Relaxed surfaces of IrGe (Pnma)

Miller indices refer to the conventional cell with roughly a = 5.6 Å, b = 3.5 Å, c = 6.3 Å. A slab's termination, or an adsorbate's site, needn't be the most stable one. Unless it was free, the lattice is the bulk crystal's, which may come from another functional.

A (011) slab with H added as an adsorbate (12 Ge, 1 H and 12 Ir atoms), relaxed in r2SCAN with the first 14 atoms held:
25
Lattice="5.5686 0 0 0 7.2255 0 0 0 22.5782" pbc="T T F"
Ge 3.823 1.001 6.147
Ge 4.53 4.614 6.147
Ir 0.044 2.543 6.871
Ir 2.74 6.156 6.871
Ir 2.823 3.048 7.035
Ir 5.53 6.661 7.035
Ge 1.695 0.98 7.908
Ge 1.089 4.593 7.908
Ge 4.426 2.74 8.991
Ge 3.927 6.353 8.991
Ir 5.548 0.745 9.945
Ir 2.805 4.358 9.945
Ir 2.763 1.097 10.134
Ir 0.021 4.71 10.134
Ge 1.127 2.711 11.07
Ge 1.64 6.326 11.083
Ge 4.484 0.881 12.153
Ge 3.884 4.487 12.155
Ir 0.035 6.037 13.039
Ir 2.766 2.452 13.141
Ir 2.834 6.545 13.195
Ir 5.563 2.909 13.296
Ge 1.053 0.829 13.956
Ge 1.743 4.509 13.959
H 4.079 2.643 14.273

A (011) slab with CO added as an adsorbate (1 C, 12 Ge, 12 Ir and 1 O atoms), relaxed in r2SCAN with the first 14 atoms held:
26
Lattice="5.5686 0 0 0 7.2255 0 0 0 22.5782" pbc="T T F"
Ge 3.823 1.001 6.147
Ge 4.53 4.614 6.147
Ir 0.044 2.543 6.871
Ir 2.74 6.156 6.871
Ir 2.823 3.048 7.035
Ir 5.53 6.661 7.035
Ge 1.695 0.98 7.908
Ge 1.089 4.593 7.908
Ge 4.426 2.74 8.991
Ge 3.927 6.353 8.991
Ir 5.548 0.745 9.945
Ir 2.805 4.358 9.945
Ir 2.763 1.097 10.134
Ir 0.021 4.71 10.134
Ge 1.116 2.709 11.053
Ge 1.637 6.33 11.078
Ge 4.487 0.885 12.145
Ge 3.891 4.504 12.146
Ir 0.018 6.051 13.033
Ir 2.802 2.472 13.207
Ir 2.827 6.558 13.197
Ir 5.558 2.918 13.429
Ge 1.046 0.807 13.973
Ge 1.711 4.561 13.972
C 4.04 2.691 14.781
O 3.996 2.688 15.952

A (011) slab with CO added as an adsorbate (1 C, 12 Ge, 12 Ir and 1 O atoms), relaxed in r2SCAN with the first 14 atoms held:
26
Lattice="5.5686 0 0 0 7.2255 0 0 0 22.5782" pbc="T T F"
Ge 3.823 1.001 6.147
Ge 4.53 4.614 6.147
Ir 0.044 2.543 6.871
Ir 2.74 6.156 6.871
Ir 2.823 3.048 7.035
Ir 5.53 6.661 7.035
Ge 1.695 0.98 7.908
Ge 1.089 4.593 7.908
Ge 4.426 2.74 8.991
Ge 3.927 6.353 8.991
Ir 5.548 0.745 9.945
Ir 2.805 4.358 9.945
Ir 2.763 1.097 10.134
Ir 0.021 4.71 10.134
Ge 1.112 2.709 11.072
Ge 1.654 6.336 11.075
Ge 3.925 4.524 12.146
Ge 4.506 0.938 12.163
Ir 2.699 2.452 12.963
Ir 0.055 6.091 13.035
Ir 2.861 6.598 13.201
Ir 5.488 3.014 13.564
Ge 1.814 4.537 13.888
Ge 1.077 0.868 13.954
C 4.651 3.199 15.21
O 4.192 3.291 16.26

A (011) slab (12 Ge and 12 Ir atoms), relaxed in HSE06+D4 with the first 14 atoms held:
24
Lattice="5.5686 0 0 0 7.2255 0 0 0 22.5782" pbc="T T F"
Ge 3.823 1.001 6.147
Ge 4.53 4.614 6.147
Ir 0.044 2.543 6.871
Ir 2.74 6.156 6.871
Ir 2.823 3.048 7.035
Ir 5.53 6.661 7.035
Ge 1.695 0.98 7.908
Ge 1.089 4.593 7.908
Ge 4.426 2.74 8.991
Ge 3.927 6.353 8.991
Ir 5.548 0.745 9.945
Ir 2.805 4.358 9.945
Ir 2.763 1.097 10.134
Ir 0.021 4.71 10.134
Ge 1.12 2.711 11.003
Ge 1.665 6.323 11.003
Ge 4.47 0.911 12.125
Ge 3.883 4.524 12.125
Ir 2.74 2.444 12.931
Ir 0.044 6.056 12.931
Ir 5.526 2.969 13.114
Ir 2.827 6.582 13.114
Ge 1.03 0.89 13.739
Ge 1.754 4.503 13.739

A (011) slab with H added as an adsorbate (12 Ge, 1 H and 12 Ir atoms), relaxed in HSE06+D4 with the first 14 atoms held:
25
Lattice="5.5686 0 0 0 7.2255 0 0 0 22.5782" pbc="T T F"
Ge 3.823 1.001 6.147
Ge 4.53 4.614 6.147
Ir 0.044 2.543 6.871
Ir 2.74 6.156 6.871
Ir 2.823 3.048 7.035
Ir 5.53 6.661 7.035
Ge 1.695 0.98 7.908
Ge 1.089 4.593 7.908
Ge 4.426 2.74 8.991
Ge 3.927 6.353 8.991
Ir 5.548 0.745 9.945
Ir 2.805 4.358 9.945
Ir 2.763 1.097 10.134
Ir 0.021 4.71 10.134
Ge 1.099 2.708 10.965
Ge 1.657 6.327 10.993
Ge 4.486 0.96 12.101
Ge 3.891 4.596 12.099
Ir 0.043 6.112 12.942
Ir 2.774 2.527 12.978
Ir 2.829 6.659 13.096
Ir 5.555 3.026 13.178
Ge 1.038 0.939 13.746
Ge 1.769 4.592 13.738
H 4.044 2.727 14.136

A (011) slab with CO added as an adsorbate (1 C, 12 Ge, 12 Ir and 1 O atoms), relaxed in HSE06+D4 with the first 14 atoms held:
26
Lattice="5.5686 0 0 0 7.2255 0 0 0 22.5782" pbc="T T F"
Ge 3.823 1.001 6.147
Ge 4.53 4.614 6.147
Ir 0.044 2.543 6.871
Ir 2.74 6.156 6.871
Ir 2.823 3.048 7.035
Ir 5.53 6.661 7.035
Ge 1.695 0.98 7.908
Ge 1.089 4.593 7.908
Ge 4.426 2.74 8.991
Ge 3.927 6.353 8.991
Ir 5.548 0.745 9.945
Ir 2.805 4.358 9.945
Ir 2.763 1.097 10.134
Ir 0.021 4.71 10.134
Ge 1.092 2.705 10.942
Ge 1.647 6.33 10.989
Ge 4.486 0.944 12.096
Ge 3.875 4.595 12.094
Ir 0.014 6.105 12.95
Ir 2.787 2.523 13.052
Ir 2.807 6.662 13.099
Ir 5.532 3.029 13.285
Ge 1.009 0.907 13.774
Ge 1.732 4.625 13.77
C 4.014 2.767 14.623
O 3.981 2.774 15.787

A (011) slab with CO added as an adsorbate (1 C, 12 Ge, 12 Ir and 1 O atoms), relaxed in HSE06+D4 with the first 14 atoms held:
26
Lattice="5.5686 0 0 0 7.2255 0 0 0 22.5782" pbc="T T F"
Ge 3.823 1.001 6.147
Ge 4.53 4.614 6.147
Ir 0.044 2.543 6.871
Ir 2.74 6.156 6.871
Ir 2.823 3.048 7.035
Ir 5.53 6.661 7.035
Ge 1.695 0.98 7.908
Ge 1.089 4.593 7.908
Ge 4.426 2.74 8.991
Ge 3.927 6.353 8.991
Ir 5.548 0.745 9.945
Ir 2.805 4.358 9.945
Ir 2.763 1.097 10.134
Ir 0.021 4.71 10.134
Ge 1.095 2.708 10.973
Ge 1.673 6.337 10.991
Ge 4.493 1.008 12.109
Ge 3.913 4.607 12.092
Ir 2.697 2.519 12.856
Ir 0.048 6.152 12.938
Ir 2.849 6.682 13.113
Ir 5.493 3.115 13.423
Ge 1.81 4.614 13.734
Ge 1.053 0.956 13.759
C 4.631 3.302 15.05
O 4.165 3.405 16.088
